Relaxed structures from a DFT study of the reaction Cl* + H* → HCl(g) (recombinative desorption) at the two atoms of one dimer (Ge-Cl and Si-H) on otherwise clean Ge(001)-2×1

They can include metastable forms and reference structures, such as a clean host or a free molecule. Learned potentials proposed many of the starting structures, and made any amorphous part.

A slab (ClGe111H33Si), relaxed in r2SCAN+rVV10 with the first 64 atoms held:
146
Lattice="16.001 0 0 0 16.001 0 0 0 25" pbc="T T F"
H 2 0.829 6
H 6 0.829 6
H 10.001 0.829 6
H 14.001 0.829 6
H 2 3.171 6
H 6 3.171 6
H 10.001 3.171 6
H 14.001 3.171 6
H 2 4.829 6
H 6 4.829 6
H 10.001 4.829 6
H 14.001 4.829 6
H 2 7.171 6
H 6 7.171 6
H 10.001 7.171 6
H 14.001 7.171 6
H 2 8.83 6
H 6 8.83 6
H 10.001 8.83 6
H 14.001 8.83 6
H 2 11.172 6
H 6 11.172 6
H 10.001 11.172 6
H 14.001 11.172 6
H 2 12.83 6
H 6 12.83 6
H 10.001 12.83 6
H 14.001 12.83 6
H 2 15.172 6
H 6 15.172 6
H 10.001 15.172 6
H 14.001 15.172 6
Ge 2 2 7
Ge 6 2 7
Ge 10.001 2 7
Ge 14.001 2 7
Ge 2 6 7
Ge 6 6 7
Ge 10.001 6 7
Ge 14.001 6 7
Ge 2 10.001 7
Ge 6 10.001 7
Ge 10.001 10.001 7
Ge 14.001 10.001 7
Ge 2 14.001 7
Ge 6 14.001 7
Ge 10.001 14.001 7
Ge 14.001 14.001 7
Ge 0 2 8.414
Ge 4 2 8.414
Ge 8.001 2 8.414
Ge 12.001 2 8.414
Ge 0 6 8.414
Ge 4 6 8.414
Ge 8.001 6 8.414
Ge 12.001 6 8.414
Ge 0 10.001 8.414
Ge 4 10.001 8.414
Ge 8.001 10.001 8.414
Ge 12.001 10.001 8.414
Ge 0 14.001 8.414
Ge 4 14.001 8.414
Ge 8.001 14.001 8.414
Ge 12.001 14.001 8.414
Ge 4.014 0 9.827
Ge 7.94 0 9.826
Ge 12.011 0 9.828
Ge 15.937 0 9.824
Ge 4.057 3.999 9.821
Ge 7.987 3.998 9.822
Ge 12.061 3.999 9.824
Ge 15.982 4.001 9.826
Ge 4.01 8 9.825
Ge 7.95 8 9.819
Ge 12.024 8 9.82
Ge 15.938 8.001 9.824
Ge 4.057 12.002 9.821
Ge 7.988 12.003 9.822
Ge 12.061 12.002 9.824
Ge 15.982 12.001 9.827
Ge 1.968 0.001 11.145
Ge 2.028 4.002 11.145
Ge 10.028 4.001 11.143
Ge 1.967 8 11.148
Ge 9.981 8.001 11.136
Ge 2.028 12.002 11.145
Ge 10.028 12.001 11.144
Ge 9.967 0 11.156
Ge 5.974 0 11.334
Ge 13.971 0 11.332
Ge 6.027 3.991 11.32
Ge 14.026 4.006 11.335
Ge 5.979 8 11.315
Ge 13.976 8 11.335
Ge 6.027 12.008 11.32
Ge 14.026 11.994 11.335
Ge 1.999 2.002 12.532
Ge 10.007 2.006 12.542
Ge 1.999 5.999 12.538
Ge 10.045 5.999 12.51
Ge 2 10.003 12.534
Ge 10.044 10.003 12.509
Ge 2 14.002 12.535
Ge 10.006 13.997 12.545
Ge 6 2.001 12.798
Ge 14.003 2.001 12.791
Ge 5.978 5.997 12.767
Ge 13.986 6.001 12.801
Ge 5.977 10.002 12.768
Ge 13.986 9.999 12.803
Ge 6 13.998 12.796
Ge 14.003 13.999 12.79
Ge 0.089 1.871 14.129
Ge 8.089 1.857 14.139
Ge 3.909 2.129 14.129
Ge 11.921 2.135 14.137
Ge 3.911 5.868 14.136
Ge 11.887 5.939 14.127
Ge 8.094 6.001 14.052
Ge 0.081 6.128 14.127
Ge 0.083 9.869 14.126
Ge 8.093 9.998 14.052
Ge 3.908 10.131 14.134
Ge 11.886 10.063 14.127
Ge 3.912 13.869 14.132
Ge 11.922 13.866 14.14
Ge 0.088 14.126 14.13
Ge 8.088 14.141 14.14
Ge 11.022 0 14.921
Ge 9.055 3.946 14.943
Ge 0.987 4.002 14.916
Ge 3.014 7.998 14.92
Ge 0.986 11.995 14.917
Ge 9.055 12.053 14.943
Ge 3.012 15.999 14.916
Ge 8.888 7.999 15.251
Si 11.345 8.001 15.259
Ge 0.622 -0.001 15.741
Ge 3.379 3.996 15.749
Ge 11.436 4.034 15.74
Ge 0.623 7.998 15.741
Ge 3.378 12.001 15.749
Ge 11.436 11.967 15.74
Ge 8.63 -0.001 15.75
H 11.745 8.002 16.696
Cl 8.099 7.999 17.295

A slab (ClGe111H33Si), relaxed in r2SCAN+rVV10 with the first 64 atoms held:
146
Lattice="16.001 0 0 0 16.001 0 0 0 25" pbc="T T F"
H 2 0.829 6
H 6 0.829 6
H 10.001 0.829 6
H 14.001 0.829 6
H 2 3.171 6
H 6 3.171 6
H 10.001 3.171 6
H 14.001 3.171 6
H 2 4.829 6
H 6 4.829 6
H 10.001 4.829 6
H 14.001 4.829 6
H 2 7.171 6
H 6 7.171 6
H 10.001 7.171 6
H 14.001 7.171 6
H 2 8.83 6
H 6 8.83 6
H 10.001 8.83 6
H 14.001 8.83 6
H 2 11.172 6
H 6 11.172 6
H 10.001 11.172 6
H 14.001 11.172 6
H 2 12.83 6
H 6 12.83 6
H 10.001 12.83 6
H 14.001 12.83 6
H 2 15.172 6
H 6 15.172 6
H 10.001 15.172 6
H 14.001 15.172 6
Ge 2 2 7
Ge 6 2 7
Ge 10.001 2 7
Ge 14.001 2 7
Ge 2 6 7
Ge 6 6 7
Ge 10.001 6 7
Ge 14.001 6 7
Ge 2 10.001 7
Ge 6 10.001 7
Ge 10.001 10.001 7
Ge 14.001 10.001 7
Ge 2 14.001 7
Ge 6 14.001 7
Ge 10.001 14.001 7
Ge 14.001 14.001 7
Ge 0 2 8.414
Ge 4 2 8.414
Ge 8.001 2 8.414
Ge 12.001 2 8.414
Ge 0 6 8.414
Ge 4 6 8.414
Ge 8.001 6 8.414
Ge 12.001 6 8.414
Ge 0 10.001 8.414
Ge 4 10.001 8.414
Ge 8.001 10.001 8.414
Ge 12.001 10.001 8.414
Ge 0 14.001 8.414
Ge 4 14.001 8.414
Ge 8.001 14.001 8.414
Ge 12.001 14.001 8.414
Ge 4.063 0 9.824
Ge 7.991 0 9.83
Ge 12.062 0.001 9.826
Ge 15.986 0 9.828
Ge 4.015 4.002 9.824
Ge 7.939 3.999 9.825
Ge 12.016 3.998 9.82
Ge 15.942 4 9.822
Ge 4.063 8.001 9.826
Ge 7.979 8 9.821
Ge 12.053 8 9.821
Ge 15.991 8.002 9.827
Ge 4.017 12 9.825
Ge 7.941 12.001 9.825
Ge 12.018 12.004 9.818
Ge 15.942 12.002 9.823
Ge 2.032 0.002 11.147
Ge 1.97 4.004 11.145
Ge 9.977 3.996 11.14
Ge 2.034 8.002 11.147
Ge 10.02 7.998 11.139
Ge 1.969 12.002 11.144
Ge 9.979 11.993 11.136
Ge 10.036 15.997 11.158
Ge 6.03 0.001 11.332
Ge 14.026 0.001 11.335
Ge 5.97 4.004 11.332
Ge 13.972 3.995 11.323
Ge 6.028 8 11.336
Ge 14.022 8.003 11.319
Ge 5.972 11.999 11.331
Ge 13.972 12.008 11.323
Ge 1.998 2.004 12.532
Ge 9.991 2.003 12.543
Ge 2 6.001 12.537
Ge 9.96 5.993 12.508
Ge 1.998 10.004 12.537
Ge 9.96 10.002 12.511
Ge 1.998 14.001 12.534
Ge 9.992 13.985 12.534
Ge 5.993 2.003 12.791
Ge 13.999 2.003 12.794
Ge 6.005 5.998 12.8
Ge 14.014 5.999 12.772
Ge 6.007 10.005 12.797
Ge 14.012 10.004 12.773
Ge 5.998 14 12.79
Ge 13.999 14 12.797
Ge 3.907 1.873 14.13
Ge 11.909 1.872 14.135
Ge 0.086 2.128 14.126
Ge 8.074 2.138 14.141
Ge 0.086 5.868 14.131
Ge 8.107 5.885 14.111
Ge 11.902 6.049 14.064
Ge 3.915 6.132 14.134
Ge 3.917 9.87 14.127
Ge 11.9 9.956 14.068
Ge 0.083 10.129 14.131
Ge 8.106 10.116 14.112
Ge 0.086 13.867 14.134
Ge 8.082 13.87 14.127
Ge 3.912 14.131 14.129
Ge 11.908 14.135 14.133
Ge 8.976 0.006 14.909
Ge 3.011 4.005 14.92
Ge 10.95 3.971 14.939
Ge 0.991 8 14.911
Ge 3.015 11.999 14.913
Ge 10.949 12.037 14.938
Ge 0.986 15.997 14.915
Ge 8.73 8 15.214
Si 11.189 8.001 15.278
Ge 3.374 0 15.744
Ge 11.363 0.003 15.74
Ge 0.616 3.997 15.744
Ge 3.376 8.003 15.745
Ge 8.567 11.987 15.748
Ge 8.569 4.023 15.755
Ge 0.622 11.998 15.75
H 11.698 7.999 16.679
Cl 8.049 7.993 17.302

A slab (Ge111H32Si), relaxed in r2SCAN+rVV10 with the first 64 atoms held:
144
Lattice="16.001 0 0 0 16.001 0 0 0 25" pbc="T T F"
H 2 0.829 6
H 6 0.829 6
H 10.001 0.829 6
H 14.001 0.829 6
H 2 3.171 6
H 6 3.171 6
H 10.001 3.171 6
H 14.001 3.171 6
H 2 4.829 6
H 6 4.829 6
H 10.001 4.829 6
H 14.001 4.829 6
H 2 7.171 6
H 6 7.171 6
H 10.001 7.171 6
H 14.001 7.171 6
H 2 8.83 6
H 6 8.83 6
H 10.001 8.83 6
H 14.001 8.83 6
H 2 11.172 6
H 6 11.172 6
H 10.001 11.172 6
H 14.001 11.172 6
H 2 12.83 6
H 6 12.83 6
H 10.001 12.83 6
H 14.001 12.83 6
H 2 15.172 6
H 6 15.172 6
H 10.001 15.172 6
H 14.001 15.172 6
Ge 2 2 7
Ge 6 2 7
Ge 10.001 2 7
Ge 14.001 2 7
Ge 2 6 7
Ge 6 6 7
Ge 10.001 6 7
Ge 14.001 6 7
Ge 2 10.001 7
Ge 6 10.001 7
Ge 10.001 10.001 7
Ge 14.001 10.001 7
Ge 2 14.001 7
Ge 6 14.001 7
Ge 10.001 14.001 7
Ge 14.001 14.001 7
Ge 0 2 8.414
Ge 4 2 8.414
Ge 8.001 2 8.414
Ge 12.001 2 8.414
Ge 0 6 8.414
Ge 4 6 8.414
Ge 8.001 6 8.414
Ge 12.001 6 8.414
Ge 0 10.001 8.414
Ge 4 10.001 8.414
Ge 8.001 10.001 8.414
Ge 12.001 10.001 8.414
Ge 0 14.001 8.414
Ge 4 14.001 8.414
Ge 8.001 14.001 8.414
Ge 12.001 14.001 8.414
Ge 4.065 0 9.823
Ge 7.988 0 9.825
Ge 12.064 0 9.824
Ge 15.988 0 9.825
Ge 4.013 4.001 9.826
Ge 7.932 3.999 9.819
Ge 12.014 3.998 9.821
Ge 15.935 4.002 9.825
Ge 4.068 8 9.825
Ge 7.991 8.001 9.827
Ge 12.062 8 9.825
Ge 15.991 8.001 9.825
Ge 4.013 12 9.826
Ge 7.932 12.003 9.819
Ge 12.014 12.002 9.821
Ge 15.935 12 9.825
Ge 2.034 0.002 11.144
Ge 10.034 -0.001 11.146
Ge 1.966 4.002 11.144
Ge 9.966 3.99 11.129
Ge 2.036 8.003 11.145
Ge 1.966 12.002 11.144
Ge 9.966 12.006 11.128
Ge 10.035 7.999 11.153
Ge 6.031 0 11.329
Ge 14.03 0 11.33
Ge 5.97 4.003 11.332
Ge 13.967 4.002 11.332
Ge 6.035 8 11.334
Ge 14.032 8.001 11.327
Ge 5.97 11.999 11.332
Ge 13.967 11.999 11.332
Ge 1.999 2.003 12.535
Ge 9.998 2.001 12.532
Ge 2.001 6.002 12.534
Ge 9.993 5.979 12.52
Ge 2.001 10.003 12.536
Ge 9.993 10.018 12.523
Ge 1.999 14.003 12.533
Ge 9.998 13.995 12.528
Ge 6 2.001 12.789
Ge 14 2.001 12.79
Ge 6.007 6.001 12.8
Ge 14.003 6.006 12.794
Ge 6.007 10 12.798
Ge 14.002 9.995 12.793
Ge 6 14.001 12.791
Ge 14 14 12.792
Ge 3.914 1.87 14.129
Ge 11.91 1.88 14.124
Ge 0.085 2.128 14.128
Ge 8.085 2.134 14.129
Ge 0.089 5.868 14.131
Ge 8.099 5.858 14.133
Ge 3.914 6.129 14.129
Ge 11.904 6.135 14.116
Ge 3.916 9.87 14.131
Ge 11.905 9.869 14.117
Ge 0.088 10.127 14.131
Ge 8.097 10.146 14.136
Ge 0.086 13.868 14.128
Ge 8.088 13.87 14.125
Ge 3.912 14.13 14.127
Ge 11.909 14.125 14.123
Ge 8.987 0.002 14.902
Ge 3.015 3.999 14.915
Ge 11.013 4.007 14.935
Ge 0.989 7.998 14.915
Ge 9.019 8.002 14.872
Ge 3.015 12 14.914
Ge 11.013 11.998 14.935
Ge 0.985 15.998 14.913
Si 11.322 8.002 15.579
Ge 3.375 -0.001 15.741
Ge 11.375 0.002 15.734
Ge 0.623 3.997 15.744
Ge 3.378 7.999 15.743
Ge 0.623 11.999 15.744
Ge 8.616 3.995 15.757
Ge 8.616 12.01 15.758
